Relaxed structures from a DFT study of the Si vacancy at the Frank partial of interstitial type in Si (Fd-3m)

They can include metastable forms and reference structures, such as a clean host or a free molecule. Learned potentials proposed many of the starting structures, and made any amorphous part.

The defect in the dipole's cell (Si623, charge -2), relaxed in r2SCAN:
623
Lattice="20.0514 -20.3168 -0.0005 20.2121 20.3168 -0.0013 0 0 15.3992" pbc="T T T"
Si 25.358 -12.39 0.015
Si 25.377 -10.045 0.049
Si 18.654 -9.747 0.019
Si 14.114 -9.148 0.007
Si 20.904 -9.001 0.035
Si 14.137 -6.757 0.043
Si 25.588 6.763 0.023
Si 18.808 9.027 0.03
Si 21.059 9.77 0.009
Si 14.327 10.064 0.05
Si 14.337 12.408 0.012
Si 27.662 -9.512 0.089
Si 27.662 -7.128 0.098
Si 20.935 -6.649 0.069
Si 29.923 -6.538 0.101
Si 23.216 -5.961 0.084
Si 16.372 -5.886 0.063
Si 29.944 -4.136 0.131
Si 23.27 -3.585 0.116
Si 16.391 -3.507 0.111
Si 25.562 -2.877 0.132
Si 11.805 -2.805 0.117
Si 18.671 -2.731 0.116
Si 21.059 2.749 0.11
Si 27.976 2.806 0.08
Si 23.343 3.521 0.092
Si 16.463 3.609 0.128
Si 23.35 5.901 0.051
Si 16.505 5.985 0.089
Si 9.779 6.562 0.123
Si 18.786 6.674 0.067
Si 12.044 7.147 0.109
Si 12.042 9.53 0.088
Si 25.61 -0.462 0.214
Si 18.726 -0.359 0.178
Si 21.005 0.377 0.168
Si 14.174 2.9 0.159
Si 9.758 4.165 0.171
Si 27.907 0.298 0.303
Si 14.18 0.48 0.273
Si 11.917 -0.29 0.423
Si 8.292 -1.34 1.474
Si 31.45 1.389 1.461
Si 6.004 -1.141 1.602
Si 33.758 -1.083 1.716
Si 5.932 1.121 1.658
Si 33.722 1.184 1.686
Si 3.819 1.952 1.744
Si 37.746 1.988 1.727
Si 22.066 18.351 1.733
Si 19.69 -19.141 1.75
Si 6.398 -4.779 1.837
Si 8.513 -3.636 1.839
Si 35.853 -1.934 1.757
Si 22.131 16.006 1.833
Si 19.914 19.163 1.752
Si 24.113 -16.065 1.872
Si 17.566 -15.988 1.857
Si 19.76 -15.202 1.867
Si 26.442 -13.253 1.939
Si 13.084 -13.185 1.88
Si 19.754 -12.868 1.903
Si 15.265 -12.212 1.897
Si 21.989 -12.142 1.92
Si 15.273 -9.856 1.929
Si 10.807 -9.565 1.895
Si 17.503 -9.006 1.946
Si 10.867 -7.19 1.888
Si 33.339 -4.729 1.902
Si 35.631 -4.234 1.874
Si 31.224 3.667 1.864
Si 6.359 4.737 1.897
Si 33.326 4.81 1.858
Si 28.87 7.171 1.86
Si 22.211 9.027 1.936
Si 28.912 9.557 1.876
Si 24.444 9.874 1.915
Si 17.706 12.169 1.908
Si 24.448 12.235 1.881
Si 19.946 12.887 1.892
Si 26.634 13.208 1.862
Si 13.258 13.263 1.941
Si 19.933 15.22 1.85
Si 28.744 -10.436 2.017
Si 22.014 -9.806 1.957
Si 24.29 -9.179 1.977
Si 31.003 -7.482 2.015
Si 24.316 -6.815 2.007
Si 17.525 -6.644 1.983
Si 26.596 -6.197 2.028
Si 12.98 -6.016 1.97
Si 19.789 -5.873 1.997
Si 12.976 -3.583 2.032
Si 19.828 -3.509 2.034
Si 22.12 -2.783 2.043
Si 15.234 -2.725 2.043
Si 24.509 2.741 2.017
Si 19.901 3.531 2.031
Si 26.776 3.591 1.992
Si 19.931 5.896 1.994
Si 26.747 6.022 1.951
Si 13.114 6.211 2.037
Si 22.197 6.664 1.972
Si 15.396 6.832 2.012
Si 8.695 7.499 2.032
Si 15.417 9.196 1.976
Si 17.692 9.83 1.95
Si 10.958 10.453 2.014
Si 26.64 -3.79 2.055
Si 28.917 -3.144 2.096
Si 22.167 -0.407 2.088
Si 24.45 0.345 2.116
Si 17.58 0.428 2.109
Si 17.61 2.804 2.055
Si 10.795 3.157 2.131
Si 13.076 3.803 2.075
Si 15.313 -0.331 2.169
Si 28.846 -0.706 2.348
Si 10.87 0.72 2.426
Si 8.812 -0.065 3.338
Si 30.877 0.08 3.284
Si 5.023 -1.936 3.549
Si 32.542 -1.576 3.615
Si 7.126 1.593 3.584
Si 34.666 1.961 3.637
Si 20.716 -18.345 3.688
Si 2.865 -1.164 3.651
Si 36.841 -1.133 3.686
Si 2.808 1.151 3.667
Si 36.809 1.181 3.681
Si 18.923 18.359 3.696
Si 20.83 -16.003 3.786
Si 23.047 -15.267 3.802
Si 16.471 -15.213 3.784
Si 23.077 -12.952 3.842
Si 16.429 -12.892 3.818
Si 18.643 -12.091 3.831
Si 11.955 -10.222 3.822
Si 9.716 -6.54 3.804
Si 5.192 -4.228 3.755
Si 9.738 -4.151 3.789
Si 32.255 -3.866 3.817
Si 7.441 3.876 3.819
Si 29.971 4.17 3.789
Si 34.516 4.253 3.779
Si 29.994 6.554 3.802
Si 32.118 7.733 3.804
Si 25.601 9.161 3.843
Si 27.761 10.223 3.805
Si 21.061 12.112 3.821
Si 27.807 12.591 3.79
Si 23.278 12.912 3.804
Si 16.62 12.964 3.838
Si 23.232 15.236 3.764
Si 16.647 15.279 3.8
Si 18.864 16.015 3.778
Si 25.357 -12.394 3.866
Si 25.375 -10.05 3.9
Si 18.649 -9.75 3.868
Si 27.66 -9.519 3.94
Si 14.111 -9.149 3.856
Si 20.899 -9.005 3.885
Si 27.659 -7.137 3.95
Si 14.137 -6.758 3.892
Si 20.927 -6.654 3.92
Si 23.206 -5.969 3.935
Si 16.372 -5.887 3.912
Si 27.913 2.813 3.944
Si 23.342 3.522 3.939
Si 23.349 5.903 3.9
Si 16.506 5.986 3.94
Si 18.787 6.675 3.917
Si 25.585 6.768 3.874
Si 18.809 9.028 3.879
Si 12.042 9.527 3.936
Si 21.062 9.769 3.86
Si 14.328 10.059 3.901
Si 14.341 12.403 3.866
Si 29.923 -6.554 3.957
Si 29.941 -4.158 3.992
Si 23.254 -3.593 3.969
Si 16.391 -3.508 3.959
Si 25.541 -2.888 3.989
Si 11.805 -2.805 3.967
Si 18.67 -2.731 3.963
Si 18.729 -0.359 4.02
Si 21.009 0.378 4.007
Si 21.059 2.751 3.957
Si 14.175 2.901 4.009
Si 16.464 3.61 3.978
Si 9.756 4.163 4.021
Si 9.778 6.561 3.973
Si 12.043 7.144 3.957
Si 25.538 -0.466 4.088
Si 14.179 0.481 4.121
Si 27.8 0.295 4.204
Si 11.917 -0.29 4.272
Si 8.286 -1.341 5.324
Si 31.378 1.353 5.283
Si 5.997 -1.141 5.453
Si 5.915 1.121 5.515
Si 33.657 1.159 5.514
Si 19.724 -19.144 5.629
Si 35.829 -1.935 5.606
Si 33.719 -1.104 5.559
Si 3.796 1.948 5.607
Si 37.791 1.987 5.626
Si 22.078 18.348 5.593
Si 19.93 19.161 5.62
Si 24.113 -16.071 5.724
Si 17.558 -15.987 5.703
Si 19.754 -15.202 5.715
Si 13.074 -13.196 5.726
Si 15.257 -12.22 5.745
Si 10.808 -9.569 5.746
Si 10.868 -7.193 5.739
Si 6.398 -4.785 5.691
Si 33.331 -4.726 5.747
Si 35.625 -4.238 5.72
Si 8.511 -3.637 5.691
Si 31.194 3.643 5.685
Si 6.358 4.734 5.747
Si 33.302 4.795 5.704
Si 28.843 7.202 5.738
Si 28.901 9.575 5.74
Si 24.448 12.235 5.735
Si 19.948 12.885 5.745
Si 26.639 13.199 5.718
Si 19.941 15.217 5.707
Si 22.137 16.004 5.686
Si 26.439 -13.257 5.79
Si 19.751 -12.87 5.753
Si 21.986 -12.145 5.77
Si 15.267 -9.862 5.778
Si 22.009 -9.809 5.807
Si 24.285 -9.185 5.827
Si 17.497 -9.011 5.796
Si 17.519 -6.649 5.833
Si 12.98 -6.017 5.821
Si 19.782 -5.879 5.848
Si 19.933 5.898 5.845
Si 26.733 6.025 5.807
Si 22.2 6.663 5.826
Si 22.213 9.027 5.789
Si 15.417 9.195 5.828
Si 17.694 9.823 5.805
Si 24.446 9.874 5.769
Si 17.711 12.16 5.767
Si 13.254 13.264 5.789
Si 28.742 -10.443 5.868
Si 31.003 -7.497 5.867
Si 24.309 -6.822 5.857
Si 26.589 -6.206 5.878
Si 26.627 -3.801 5.905
Si 12.978 -3.584 5.882
Si 19.818 -3.515 5.885
Si 28.904 -3.159 5.947
Si 22.105 -2.789 5.896
Si 15.236 -2.725 5.892
Si 22.131 -0.412 5.945
Si 24.482 2.738 5.878
Si 17.613 2.804 5.904
Si 19.905 3.532 5.882
Si 26.741 3.591 5.862
Si 13.076 3.804 5.924
Si 13.114 6.211 5.887
Si 15.396 6.831 5.862
Si 8.693 7.495 5.883
Si 10.958 10.442 5.864
Si 15.315 -0.331 6.016
Si 24.394 0.342 5.985
Si 17.584 0.428 5.955
Si 10.795 3.157 5.981
Si 28.815 -0.722 6.202
Si 10.874 0.719 6.274
Si 30.843 0.084 7.14
Si 8.817 -0.066 7.183
Si 5.025 -1.934 7.404
Si 7.136 1.593 7.425
Si 32.511 -1.572 7.473
Si 2.867 -1.163 7.512
Si 36.815 -1.134 7.537
Si 2.792 1.152 7.544
Si 36.75 1.18 7.533
Si 34.59 1.943 7.488
Si 18.904 18.363 7.547
Si 20.693 -18.348 7.583
Si 20.823 -16.006 7.636
Si 16.459 -15.222 7.629
Si 5.19 -4.226 7.606
Si 9.739 -4.153 7.638
Si 29.97 4.149 7.632
Si 34.503 4.239 7.62
Si 29.996 6.536 7.65
Si 23.23 15.237 7.62
Si 18.859 16.018 7.626
Si 23.042 -15.27 7.651
Si 23.073 -12.955 7.692
Si 16.422 -12.9 7.666
Si 25.353 -12.397 7.716
Si 18.636 -12.097 7.68
Si 11.955 -10.23 7.672
Si 25.371 -10.054 7.75
Si 18.644 -9.756 7.718
Si 14.11 -9.154 7.707
Si 20.894 -9.011 7.734
Si 14.136 -6.761 7.742
Si 9.717 -6.543 7.654
Si 32.245 -3.865 7.666
Si 7.443 3.877 7.668
Si 25.588 6.766 7.737
Si 32.116 7.722 7.655
Si 18.808 9.028 7.735
Si 25.602 9.159 7.7
Si 21.061 9.769 7.712
Si 27.767 10.212 7.681
Si 21.06 12.112 7.675
Si 14.338 12.409 7.717
Si 27.81 12.583 7.653
Si 23.277 12.913 7.657
Si 16.618 12.968 7.689
Si 16.643 15.283 7.65
Si 27.656 -9.525 7.789
Si 27.653 -7.145 7.8
Si 20.921 -6.66 7.769
Si 29.92 -6.568 7.802
Si 23.2 -5.976 7.785
Si 16.37 -5.89 7.763
Si 29.935 -4.18 7.835
Si 23.244 -3.6 7.818
Si 16.39 -3.509 7.811
Si 25.528 -2.9 7.84
Si 11.806 -2.806 7.817
Si 18.668 -2.733 7.816
Si 21.056 2.75 7.814
Si 27.905 2.798 7.792
Si 23.339 3.523 7.805
Si 16.465 3.609 7.828
Si 23.35 5.903 7.757
Si 16.507 5.985 7.79
Si 9.779 6.561 7.824
Si 18.787 6.674 7.769
Si 12.044 7.145 7.808
Si 12.042 9.527 7.789
Si 14.327 10.063 7.751
Si 25.507 -0.479 7.934
Si 18.719 -0.36 7.875
Si 20.993 0.378 7.867
Si 14.176 2.901 7.858
Si 9.758 4.163 7.871
Si 27.757 0.273 8.042
Si 14.183 0.481 7.971
Si 11.921 -0.29 8.121
Si 8.297 -1.34 9.173
Si 31.284 1.285 9.178
Si 6.009 -1.141 9.302
Si 33.683 -1.09 9.424
Si 5.94 1.121 9.36
Si 33.574 1.171 9.396
Si 3.828 1.952 9.45
Si 22.061 18.353 9.444
Si 19.631 -19.14 9.506
Si 17.546 -15.998 9.549
Si 6.399 -4.778 9.539
Si 8.514 -3.636 9.54
Si 35.798 -1.92 9.46
Si 37.662 1.976 9.523
Si 31.205 3.595 9.513
Si 22.126 16.009 9.538
Si 19.908 19.165 9.473
Si 24.114 -16.065 9.574
Si 19.744 -15.211 9.562
Si 26.442 -13.253 9.64
Si 13.075 -13.212 9.577
Si 19.743 -12.878 9.602
Si 15.254 -12.225 9.594
Si 21.979 -12.152 9.619
Si 15.268 -9.866 9.628
Si 10.809 -9.574 9.596
Si 17.497 -9.013 9.646
Si 10.869 -7.197 9.588
Si 33.328 -4.712 9.598
Si 35.62 -4.225 9.567
Si 6.36 4.737 9.597
Si 33.303 4.776 9.554
Si 28.887 7.137 9.625
Si 22.211 9.027 9.64
Si 28.92 9.533 9.608
Si 24.443 9.875 9.62
Si 17.705 12.172 9.624
Si 24.448 12.235 9.585
Si 19.944 12.89 9.597
Si 26.634 13.209 9.566
Si 13.252 13.276 9.64
Si 19.929 15.223 9.561
Si 28.743 -10.438 9.719
Si 22.004 -9.817 9.656
Si 24.278 -9.193 9.677
Si 31.004 -7.489 9.72
Si 24.3 -6.833 9.707
Si 17.52 -6.65 9.684
Si 26.576 -6.22 9.728
Si 12.98 -6.019 9.67
Si 19.784 -5.878 9.699
Si 12.977 -3.585 9.732
Si 19.822 -3.514 9.737
Si 15.235 -2.726 9.743
Si 24.501 2.734 9.735
Si 19.901 3.531 9.736
Si 26.773 3.583 9.727
Si 19.931 5.895 9.697
Si 26.749 6.013 9.664
Si 13.114 6.212 9.737
Si 22.196 6.663 9.678
Si 15.396 6.832 9.711
Si 8.695 7.498 9.733
Si 15.416 9.197 9.678
Si 17.691 9.832 9.658
Si 10.959 10.449 9.716
Si 26.609 -3.824 9.756
Si 28.877 -3.195 9.776
Si 22.111 -2.786 9.75
Si 22.134 -0.409 9.796
Si 24.399 0.34 9.843
Si 17.582 0.428 9.812
Si 17.611 2.804 9.756
Si 10.796 3.158 9.831
Si 13.077 3.804 9.774
Si 15.315 -0.331 9.869
Si 28.811 -0.786 9.967
Si 10.878 0.72 10.124
Si 8.823 -0.067 11.035
Si 30.69 0.06 11.069
Si 5.029 -1.933 11.248
Si 32.437 -1.53 11.316
Si 7.144 1.594 11.278
Si 20.724 -18.344 11.394
Si 2.873 -1.162 11.353
Si 36.79 -1.117 11.388
Si 2.815 1.152 11.369
Si 36.563 1.188 11.444
Si 18.883 18.375 11.401
Si 20.824 -16.002 11.483
Si 23.042 -15.265 11.5
Si 16.457 -15.239 11.476
Si 23.076 -12.95 11.541
Si 16.417 -12.91 11.515
Si 18.633 -12.101 11.529
Si 11.954 -10.235 11.519
Si 9.718 -6.543 11.502
Si 5.19 -4.224 11.454
Si 9.74 -4.153 11.487
Si 32.258 -3.834 11.516
Si 34.322 1.905 11.478
Si 7.445 3.879 11.518
Si 34.498 4.219 11.479
Si 30.051 6.43 11.546
Si 32.122 7.715 11.506
Si 25.602 9.157 11.547
Si 27.761 10.223 11.516
Si 21.059 12.113 11.523
Si 27.807 12.591 11.494
Si 23.276 12.914 11.504
Si 16.609 12.99 11.546
Si 23.23 15.238 11.465
Si 16.619 15.312 11.513
Si 18.842 16.028 11.479
Si 25.357 -12.392 11.566
Si 25.376 -10.048 11.6
Si 18.645 -9.757 11.567
Si 27.661 -9.515 11.641
Si 14.112 -9.154 11.556
Si 20.896 -9.009 11.584
Si 14.136 -6.761 11.591
Si 20.927 -6.657 11.62
Si 23.206 -5.968 11.635
Si 16.371 -5.889 11.613
Si 27.971 2.772 11.644
Si 30.115 3.99 11.555
Si 23.35 5.9 11.605
Si 16.505 5.985 11.64
Si 18.786 6.674 11.618
Si 25.588 6.763 11.581
Si 18.808 9.027 11.582
Si 12.042 9.53 11.639
Si 21.059 9.771 11.561
Si 14.327 10.065 11.6
Si 14.335 12.41 11.565
Si 27.662 -7.132 11.65
Si 29.925 -6.545 11.655
Si 29.947 -4.148 11.682
Si 23.261 -3.592 11.671
Si 16.39 -3.509 11.66
Si 25.545 -2.878 11.688
Si 11.806 -2.806 11.667
Si 18.67 -2.732 11.666
Si 18.726 -0.36 11.729
Si 21.004 0.377 11.723
Si 21.059 2.749 11.663
Si 14.175 2.901 11.709
Si 23.343 3.52 11.652
Si 16.463 3.609 11.679
Si 9.759 4.165 11.721
Si 9.78 6.563 11.673
Si 12.045 7.147 11.658
Si 25.55 -0.459 11.78
Si 27.854 0.281 11.848
Si 14.182 0.481 11.822
Si 11.92 -0.29 11.973
Si 8.295 -1.341 13.023
Si 6.006 -1.14 13.151
Si 5.936 1.122 13.207
Si 19.693 -19.142 13.306
Si 35.711 -1.836 13.293
Si 33.58 -0.937 13.254
Si 3.823 1.952 13.293
Si 37.747 1.98 13.291
Si 22.073 18.349 13.285
Si 19.926 19.164 13.307
Si 24.114 -16.065 13.421
Si 17.553 -15.993 13.399
Si 19.749 -15.201 13.412
Si 13.11 -13.121 13.433
Si 15.288 -12.187 13.447
Si 10.811 -9.573 13.442
Si 10.87 -7.196 13.436
Si 6.398 -4.779 13.387
Si 33.313 -4.719 13.444
Si 35.582 -4.165 13.422
Si 8.513 -3.637 13.389
Si 32.926 1.417 13.427
Si 31.501 3.502 13.417
Si 6.36 4.737 13.446
Si 33.391 4.899 13.418
Si 28.867 7.168 13.427
Si 28.913 9.554 13.434
Si 24.447 12.236 13.432
Si 19.943 12.89 13.443
Si 26.634 13.209 13.412
Si 19.93 15.224 13.402
Si 22.13 16.006 13.384
Si 26.442 -13.253 13.489
Si 19.751 -12.867 13.45
Si 21.989 -12.138 13.468
Si 15.284 -9.839 13.479
Si 22.019 -9.799 13.506
Si 24.297 -9.166 13.526
Si 17.51 -8.997 13.496
Si 17.528 -6.638 13.534
Si 12.981 -6.019 13.519
Si 19.79 -5.871 13.548
Si 19.931 5.895 13.545
Si 26.749 6.008 13.503
Si 22.197 6.663 13.524
Si 22.211 9.027 13.487
Si 15.416 9.197 13.526
Si 17.691 9.829 13.503
Si 24.443 9.875 13.466
Si 17.706 12.167 13.464
Si 13.25 13.271 13.488
Si 28.743 -10.438 13.568
Si 31.001 -7.486 13.567
Si 24.333 -6.796 13.555
Si 26.619 -6.163 13.575
Si 26.687 -3.74 13.6
Si 12.977 -3.585 13.581
Si 19.827 -3.508 13.586
Si 28.979 -3.061 13.627
Si 22.116 -2.783 13.597
Si 15.236 -2.726 13.593
Si 24.509 2.733 13.578
Si 17.611 2.804 13.605
Si 19.901 3.531 13.583
Si 26.782 3.57 13.551
Si 13.076 3.804 13.624
Si 13.114 6.212 13.587
Si 15.395 6.833 13.561
Si 8.695 7.498 13.583
Si 10.958 10.45 13.566
Si 22.154 -0.408 13.653
Si 15.315 -0.332 13.719
Si 24.426 0.34 13.687
Si 17.583 0.428 13.661
Si 10.795 3.158 13.681
Si 29.051 -0.565 13.792
Si 10.875 0.72 13.974
Si 31.124 0.245 14.744
Si 8.819 -0.067 14.885
Si 5.027 -1.933 15.097
Si 7.139 1.594 15.128
Si 34.526 1.95 15.094
Si 20.722 -18.343 15.234
Si 32.533 -1.587 15.217
Si 2.87 -1.162 15.201
Si 36.803 -1.124 15.207
Si 2.813 1.153 15.216
Si 36.703 1.189 15.186
Si 18.893 18.368 15.227
Si 20.825 -16 15.331
Si 23.044 -15.264 15.349
Si 16.484 -15.216 15.339
Si 5.19 -4.224 15.302
Si 9.739 -4.152 15.337
Si 30.099 4.084 15.282
Si 34.536 4.249 15.334
Si 30.032 6.494 15.321
Si 27.806 12.592 15.34
Si 23.231 15.237 15.313
Si 16.626 15.306 15.331
Si 18.85 16.024 15.322
Si 16.434 -12.892 15.369
Si 23.077 -12.949 15.39
Si 18.646 -12.089 15.382
Si 11.955 -10.22 15.374
Si 9.717 -6.542 15.35
Si 32.256 -3.873 15.38
Si 7.443 3.878 15.368
Si 32.123 7.735 15.356
Si 25.602 9.158 15.391
Si 27.761 10.224 15.356
Si 21.059 12.113 15.37
Si 23.277 12.914 15.353
Si 16.611 12.985 15.379
